Relaxed point defects in AlPaO4 (I41/amd)

Each is one defect in a periodic cell, named by the atoms that it adds and removes. Nearby atoms may have rearranged, and its site needn't be the most stable one. Unless it was free, the lattice is the bulk crystal's, which may come from another functional.

Si in place of one Al atom (Al7O32Pa8Si, charge +1), loosely relaxed in r2SCAN:
48
Lattice="0 6.8982 -6.4637 6.8982 0 -6.4637 -6.8982 0 -6.4637" pbc="T T T"
O -0.008 6.447 -17.385
O -2.159 5.169 -15.726
O 2.159 5.181 -15.726
Pa 0.003 5.177 -15.361
O -0.005 3.024 -14.935
Al 0.001 1.716 -13.756
Pa -3.474 5.173 -13.71
Pa 3.476 5.174 -13.715
O -1.24 5.178 -13.193
O 1.241 5.169 -13.192
O -1.285 1.713 -12.551
O 1.288 1.699 -12.552
Si 0 5.173 -12.125
O -3.462 3.888 -11.691
O 3.476 3.889 -11.691
O -3.477 6.461 -11.691
O 3.461 6.461 -11.691
O -0.003 6.407 -11.05
O 0.006 3.939 -11.048
Pa -0.003 1.695 -10.535
Al -3.458 5.174 -10.487
Al 3.458 5.175 -10.486
O -4.75 1.729 -10.087
O -2.15 1.721 -10.086
O 2.148 1.735 -10.086
O -2.148 5.168 -9.31
O 2.148 5.181 -9.309
Al -3.45 1.726 -8.892
Al 3.448 1.725 -8.892
Pa -0.004 5.183 -8.863
O 0.007 0.429 -8.471
O -0.006 3.016 -8.519
O -3.44 0.427 -7.696
O 3.452 0.428 -7.695
O -3.46 3.023 -7.695
O 3.444 3.024 -7.696
Al 0.001 1.736 -7.292
O -1.281 5.181 -6.859
O 1.28 5.165 -6.861
O 1.287 1.74 -6.087
O -1.284 1.754 -6.089
Pa -3.443 1.726 -5.656
Pa 3.454 1.728 -5.658
Al 0 5.174 -5.663
O 0.008 3.899 -4.457
Pa -0.006 1.745 -4.067
O -2.151 1.716 -3.623
O 0.008 0.438 -2.054

Si in place of one Al atom (Al7O32Pa8Si, charge -1), loosely relaxed in r2SCAN:
48
Lattice="0 6.8982 -6.4637 6.8982 0 -6.4637 -6.8982 0 -6.4637" pbc="T T T"
O -0.008 6.41 -17.434
Pa 0 5.125 -15.467
O -0.004 2.972 -14.95
Al 0.003 1.661 -13.762
Pa -3.453 5.202 -13.73
Pa 3.45 5.198 -13.731
O -1.244 5.327 -13.278
O 1.239 5.316 -13.277
O -1.291 1.678 -12.57
O 1.298 1.667 -12.572
Si 0 6.167 -12.531
O -3.413 3.93 -11.71
O 3.417 3.928 -11.703
O -3.422 6.489 -11.693
O 3.409 6.489 -11.693
O -0.016 6.239 -10.885
O 0.018 3.715 -10.728
Pa 0.003 1.709 -10.475
Al -3.426 5.2 -10.507
Al 3.425 5.202 -10.505
O -2.201 1.754 -10.087
O 2.207 1.762 -10.085
O -4.742 5.176 -9.334
O -2.184 5.151 -9.281
O 2.183 5.168 -9.279
O 4.743 5.167 -9.335
Al -3.47 1.747 -8.886
Al 3.476 1.747 -8.884
Pa 0 5 -8.932
O 0.013 0.379 -8.556
O -0.012 2.902 -8.339
O 3.428 0.449 -7.705
O -3.411 0.451 -7.706
O -3.548 3.052 -7.714
O 3.547 3.052 -7.713
Al 0.001 1.548 -7.16
O -1.319 5.148 -6.84
O 1.312 5.142 -6.843
O -1.382 1.966 -6.072
O 1.388 1.967 -6.082
Pa -3.471 1.769 -5.653
Pa 3.473 1.768 -5.655
Al -0.002 5.122 -5.695
O 0.006 3.858 -4.469
Pa 0.002 1.668 -4.054
O -2.12 1.688 -3.595
O 2.123 1.697 -3.595
O 0.006 0.378 -2.046

Si in place of one Al atom (Al7O32Pa8Si, atomic moments summing to 1 μB), relaxed in r2SCAN:
48
Lattice="0 6.8982 -6.4637 6.8982 0 -6.4637 -6.8982 0 -6.4637" pbc="T T T"
O -0.009 6.459 -17.389
O -2.16 5.174 -15.734
O 2.162 5.188 -15.733
Pa 0.001 5.182 -15.362
O -0.009 3.026 -14.925
Al -0.001 1.721 -13.752
Pa -3.471 5.182 -13.718
Pa 3.47 5.18 -13.717
O -1.24 5.184 -13.183
O 1.24 5.175 -13.183
O -1.29 1.719 -12.556
O 1.287 1.702 -12.557
Si 0 5.18 -12.12
O -3.461 3.891 -11.682
O 3.479 3.895 -11.682
O -3.479 6.468 -11.682
O 3.461 6.47 -11.682
O 0.005 3.941 -11.056
O -0.004 6.419 -11.057
Pa 0.002 1.709 -10.521
Al -3.458 5.18 -10.486
Al 3.458 5.182 -10.487
O -4.745 1.735 -10.079
O -2.155 1.729 -10.081
O 2.155 1.745 -10.078
O 4.745 1.719 -10.078
O -2.153 5.174 -9.313
O 2.153 5.189 -9.314
Al -3.449 1.734 -8.889
Al 3.45 1.733 -8.887
Pa 0.001 5.18 -8.875
O 0.008 0.436 -8.461
O -0.008 3.019 -8.505
O -3.436 0.438 -7.697
O 3.453 0.438 -7.695
O -3.462 3.028 -7.696
O 3.446 3.026 -7.693
Al 0.001 1.74 -7.288
O 1.279 5.172 -6.85
O -1.279 5.19 -6.85
O 1.289 1.744 -6.093
O -1.286 1.761 -6.091
Pa -3.449 1.732 -5.655
Pa 3.447 1.731 -5.654
Al 0 5.181 -5.657
O 0.009 3.903 -4.463
Pa -0.001 1.754 -4.06
O 0.007 0.443 -2.043

One interstitial H atom (Al8HO32Pa8, charge +1), loosely relaxed in r2SCAN:
49
Lattice="0 6.8982 -6.4637 6.8982 0 -6.4637 -6.8982 0 -6.4637" pbc="T T T"
O -0.031 6.469 -17.316
Pa -0.045 5.062 -15.377
O -0.041 2.962 -14.928
Al -0.025 1.678 -13.737
Pa 3.43 5.131 -13.723
Pa -3.484 5.164 -13.727
O -1.299 5.215 -13.355
O 1.281 5.082 -13.32
O -1.322 1.683 -12.555
O 1.256 1.697 -12.54
Al -0.023 5.172 -12.148
O -3.418 3.869 -11.676
O 3.452 3.872 -11.695
O -3.504 6.45 -11.683
O 3.402 6.456 -11.709
O -0.053 3.881 -10.954
O -0.001 6.45 -10.944
Pa -0.011 1.755 -10.573
Al -3.481 5.163 -10.485
Al 3.415 5.168 -10.502
O -4.741 1.71 -10.071
O 4.724 1.673 -10.066
O 2.138 1.796 -10.1
O -2.134 1.648 -10.045
O -4.804 5.111 -9.322
O 2.128 5.148 -9.299
O -2.199 5.194 -9.283
O 4.72 5.167 -9.318
Al -3.452 1.695 -8.877
Al 3.423 1.742 -8.891
Pa -0.035 5.176 -8.877
O -0.097 3.007 -8.501
O 0.419 0.463 -8.291
H 1.411 0.361 -8.136
O -3.461 0.41 -7.68
O 3.158 0.424 -7.741
O -3.465 2.985 -7.684
O 3.471 3.005 -7.675
Al -0.005 1.845 -7.215
O 1.253 5.144 -6.829
O -1.317 5.209 -6.829
O -1.31 1.701 -6.08
O 1.27 1.848 -6.023
Pa -3.459 1.704 -5.645
Pa 3.422 1.728 -5.626
Al -0.032 5.2 -5.627
O -0.058 3.885 -4.442
Pa -0.02 1.683 -4.041
O -0.006 0.407 -2.009

One interstitial H atom (Al8HO32Pa8, charge -1), loosely relaxed in r2SCAN:
49
Lattice="0 6.8982 -6.4637 6.8982 0 -6.4637 -6.8982 0 -6.4637" pbc="T T T"
O -0.01 6.499 -17.462
O 2.143 5.223 -15.809
Pa -0.003 5.183 -15.384
O -0.003 2.996 -14.974
Al -0.001 1.743 -13.738
Pa -3.437 5.167 -13.738
Pa 3.434 5.167 -13.738
O -1.329 5 -13.341
O 1.315 5.028 -13.345
O 1.304 1.75 -12.564
O -1.305 1.761 -12.565
Al -0.009 5.37 -12.175
O -3.472 3.894 -11.688
O 3.465 3.9 -11.689
O -3.389 6.472 -11.703
O 3.375 6.474 -11.702
O 0.005 3.955 -10.97
O -0.005 6.442 -10.734
Pa -0.002 1.782 -10.529
Al -3.442 5.19 -10.508
Al 3.435 5.193 -10.507
O -4.757 1.7 -10.056
O -2.18 1.755 -10.108
O 2.18 1.772 -10.11
O -2.182 5.145 -9.292
O 2.177 5.159 -9.289
O 4.752 5.215 -9.348
Al -3.442 1.725 -8.895
Al 3.44 1.725 -8.894
Pa -0.004 5.135 -8.869
O 0.027 0.466 -8.656
O -0.012 2.957 -8.431
O -3.373 0.446 -7.698
O 3.394 0.442 -7.7
O -3.485 3.021 -7.716
O 3.464 3.019 -7.713
Al -0.007 1.547 -7.222
O -1.309 5.163 -6.837
O 1.301 5.154 -6.838
H -0.049 0.016 -6.458
O -1.328 1.931 -6.058
O 1.324 1.891 -6.062
Pa 3.438 1.748 -5.665
Pa -3.435 1.753 -5.663
Al -0.004 5.17 -5.665
O 0.009 3.918 -4.429
Pa -0.002 1.73 -4.019
O -2.144 1.689 -3.592
O 0.004 0.412 -1.937

N in place of one O atom (Al8NO31Pa8, charge -1), loosely relaxed in r2SCAN:
48
Lattice="0 6.8982 -6.4637 6.8982 0 -6.4637 -6.8982 0 -6.4637" pbc="T T T"
O -0.011 6.442 -17.452
Pa -0.001 5.223 -15.354
O -0.008 3.014 -14.938
Pa -3.442 5.177 -13.751
Pa 3.437 5.173 -13.753
Al -0.002 1.732 -13.733
O 1.303 5.139 -13.289
O -1.306 5.152 -13.288
O -1.308 1.729 -12.56
O 1.304 1.715 -12.56
Al -0.001 5.147 -12.113
O -3.458 3.888 -11.704
O 3.468 3.887 -11.703
O -3.456 6.465 -11.7
O 3.44 6.465 -11.702
O 0.005 3.872 -10.908
O -0.008 6.459 -10.94
Al -3.447 5.175 -10.514
Al 3.443 5.175 -10.514
Pa 0 1.663 -10.431
O -4.749 1.723 -10.069
O -2.191 1.745 -10.099
O 4.745 1.71 -10.07
O 2.189 1.76 -10.097
O -4.711 5.179 -9.307
O -2.154 5.169 -9.33
O 2.151 5.185 -9.33
O 4.709 5.165 -9.308
Al -3.454 1.725 -8.888
Al 3.452 1.725 -8.888
Pa -0.002 5.163 -8.909
N 0.008 0.412 -8.551
O -0.01 3.048 -8.413
O -3.448 0.434 -7.703
O 3.46 0.434 -7.702
O -3.451 3.015 -7.701
O 3.436 3.017 -7.701
Al -0.001 1.698 -7.271
O -1.303 5.173 -6.863
O 1.298 5.16 -6.863
O -1.297 1.731 -6.071
O 1.296 1.72 -6.07
Pa -3.461 1.727 -5.656
Pa 3.457 1.728 -5.654
Al -0.003 5.144 -5.686
O 0.005 3.862 -4.494
Pa -0.002 1.73 -4.031
O 0.004 0.429 -1.993

N in place of one O atom (Al8NO31Pa8, charge +1, atomic moments summing to 1.4 μB), loosely relaxed in r2SCAN:
48
Lattice="0 6.8982 -6.4637 6.8982 0 -6.4637 -6.8982 0 -6.4637" pbc="T T T"
O -0.006 6.482 -17.348
Pa -0.001 5.017 -15.424
O -0.01 2.945 -14.942
Al -0.001 1.671 -13.751
Pa -3.45 5.162 -13.748
Pa 3.445 5.162 -13.747
O -1.282 5.197 -13.37
O 1.277 5.181 -13.37
O -1.282 1.714 -12.558
O 1.28 1.704 -12.558
Al -0.002 5.197 -12.172
O -3.399 3.868 -11.703
O 3.409 3.868 -11.703
O -3.446 6.458 -11.706
O 3.427 6.458 -11.705
O 0.003 3.892 -10.994
O -0.007 6.47 -10.963
Pa -0.003 1.777 -10.622
Al -3.438 5.163 -10.517
Al 3.434 5.163 -10.516
O -4.73 1.708 -10.074
O -2.122 1.676 -10.062
O 2.118 1.686 -10.061
O 4.726 1.695 -10.076
O -4.75 5.142 -9.344
O 4.746 5.135 -9.344
O -2.156 5.176 -9.314
O 2.152 5.182 -9.313
Al -3.434 1.711 -8.884
Al 3.432 1.711 -8.885
Pa -0.002 5.177 -8.907
O -0.008 3.016 -8.541
N 0.014 0.399 -8.219
O -3.419 0.428 -7.684
O 3.426 0.427 -7.684
O -3.446 3.008 -7.697
O 3.433 3.007 -7.697
Al 0 1.957 -7.18
O -1.288 5.174 -6.85
O 1.283 5.16 -6.851
O -1.294 1.826 -6.038
O 1.293 1.82 -6.036
Al -0.001 5.212 -5.654
Pa -3.45 1.719 -5.647
Pa 3.451 1.719 -5.647
O 0.002 3.888 -4.479
Pa -0.003 1.691 -4.026
O 0.006 0.4 -2.017

N in place of one O atom (Al8NO31Pa8, charge +3), loosely relaxed in r2SCAN:
48
Lattice="0 6.8982 -6.4637 6.8982 0 -6.4637 -6.8982 0 -6.4637" pbc="T T T"
O 0.062 6.49 -17.339
Pa 0.03 5.093 -15.423
O -0.02 3.009 -14.948
Al -0.079 1.715 -13.78
Pa -3.44 5.146 -13.712
Pa 3.477 5.131 -13.714
O -1.25 5.32 -13.396
O 1.29 5.277 -13.396
O 1.271 1.749 -12.64
O -1.32 1.714 -12.527
Al 0.019 5.259 -12.181
O -3.34 3.799 -11.702
O 3.408 3.853 -11.686
O -3.418 6.413 -11.672
O 3.507 6.466 -11.693
O 0.043 3.938 -11.004
O -0.015 6.488 -10.92
Pa 0.137 1.795 -10.797
Al -3.407 5.098 -10.5
Al 3.465 5.158 -10.501
O -4.635 1.716 -10.175
O 2.167 1.653 -10.116
O -1.972 1.415 -9.49
O -4.73 5.092 -9.329
O -2.107 5.099 -9.302
O 4.782 5.142 -9.323
O 2.155 5.193 -9.314
Al 3.444 1.684 -8.902
Pa 0.02 5.224 -8.923
N -0.917 1.205 -8.77
Al -3.671 1.67 -8.75
O 0.011 2.864 -8.609
O 3.432 0.401 -7.707
O -3.474 2.987 -7.654
O 3.383 2.967 -7.706
O -3.581 0.389 -7.594
Al -0.141 1.951 -7.153
O -1.252 5.139 -6.859
O 1.302 5.076 -6.866
O 1.214 1.619 -6.163
O -1.318 1.889 -5.942
Pa 3.348 1.675 -5.794
Al 0.031 5.204 -5.654
Pa -3.424 1.678 -5.616
O 0.046 3.9 -4.446
Pa -0.012 1.706 -4.022
O -2.139 1.68 -3.577
O 0.044 0.443 -2.027

N in place of one O atom (Al8NO31Pa8, atomic moments summing to 0.6 μB), loosely relaxed in r2SCAN:
48
Lattice="0 6.8982 -6.4637 6.8982 0 -6.4637 -6.8982 0 -6.4637" pbc="T T T"
O -0.012 6.463 -17.417
Pa 0.001 5.11 -15.384
O -0.011 2.975 -14.948
Al -0.002 1.704 -13.739
Pa -3.457 5.168 -13.739
Pa 3.448 5.168 -13.743
O -1.299 5.149 -13.333
O 1.294 5.128 -13.33
O -1.298 1.731 -12.557
O 1.297 1.717 -12.557
Al -0.004 5.174 -12.148
O -3.436 3.875 -11.689
O 3.447 3.875 -11.69
O -3.453 6.463 -11.703
O 3.431 6.463 -11.703
O -0.008 6.472 -10.96
O 0.003 3.899 -10.938
Pa -0.003 1.722 -10.541
Al -3.452 5.176 -10.509
Al 3.447 5.175 -10.509
O -4.737 1.722 -10.077
O -2.139 1.689 -10.054
O 2.135 1.704 -10.056
O 4.732 1.707 -10.077
O -4.75 5.188 -9.323
O -2.166 5.178 -9.316
O 2.162 5.189 -9.315
O 4.744 5.175 -9.323
Al -3.449 1.719 -8.885
Al 3.444 1.719 -8.884
Pa -0.003 5.182 -8.9
O -0.009 3.071 -8.458
N 0.011 0.433 -8.438
O -3.431 0.436 -7.688
O 3.44 0.437 -7.686
O -3.456 3.013 -7.698
O 3.439 3.013 -7.698
Al 0 1.825 -7.232
O -1.3 5.178 -6.853
O 1.293 5.165 -6.853
O -1.301 1.783 -6.063
O 1.301 1.772 -6.062
Al -0.003 5.171 -5.67
Pa -3.447 1.722 -5.649
Pa 3.452 1.725 -5.648
O 0.005 3.871 -4.482
Pa -0.004 1.713 -4.046
O 0.007 0.425 -2.01

N in place of one O atom (Al8NO31Pa8, charge +2, atomic moments summing to 0.8 μB), loosely relaxed in r2SCAN:
48
Lattice="0 6.8982 -6.4637 6.8982 0 -6.4637 -6.8982 0 -6.4637" pbc="T T T"
O 0.078 6.506 -17.383
Pa 0.004 5.134 -15.424
O -0.025 3.032 -14.945
Al -0.071 1.747 -13.75
Pa -3.458 5.149 -13.709
Pa 3.463 5.124 -13.745
O -1.285 5.259 -13.378
O 1.268 5.305 -13.401
O 1.255 1.787 -12.579
O -1.331 1.735 -12.487
Al 0.002 5.261 -12.179
O -3.383 3.813 -11.71
O 3.382 3.862 -11.708
O -3.413 6.427 -11.67
O 3.487 6.459 -11.72
O 0.025 3.941 -11.009
O -0.021 6.516 -10.944
Pa 0.11 1.813 -10.691
Al -3.429 5.109 -10.506
Al 3.449 5.164 -10.52
O -4.571 1.711 -10.181
O 2.162 1.648 -10.099
O 4.76 1.708 -10.063
O -1.855 1.217 -9.42
O -4.747 5.126 -9.331
O -2.143 5.106 -9.302
O 4.768 5.119 -9.343
O 2.166 5.217 -9.317
Al 3.456 1.691 -8.915
Pa 0.018 5.219 -8.905
Al -3.546 1.634 -8.785
N -0.831 0.76 -8.631
O 0.102 3.036 -8.57
O 3.444 0.406 -7.725
O -3.441 2.977 -7.693
O 3.393 2.97 -7.716
O -3.618 0.397 -7.577
Al -0.169 1.93 -7.257
O 1.302 5.134 -6.854
O -1.271 5.172 -6.855
O 1.197 1.653 -6.19
O -1.327 1.922 -5.981
Pa 3.329 1.675 -5.807
Al 0.02 5.21 -5.659
Pa -3.437 1.685 -5.627
O 0.04 3.906 -4.457
Pa -0.012 1.722 -4.039
O 0.027 0.476 -2.019
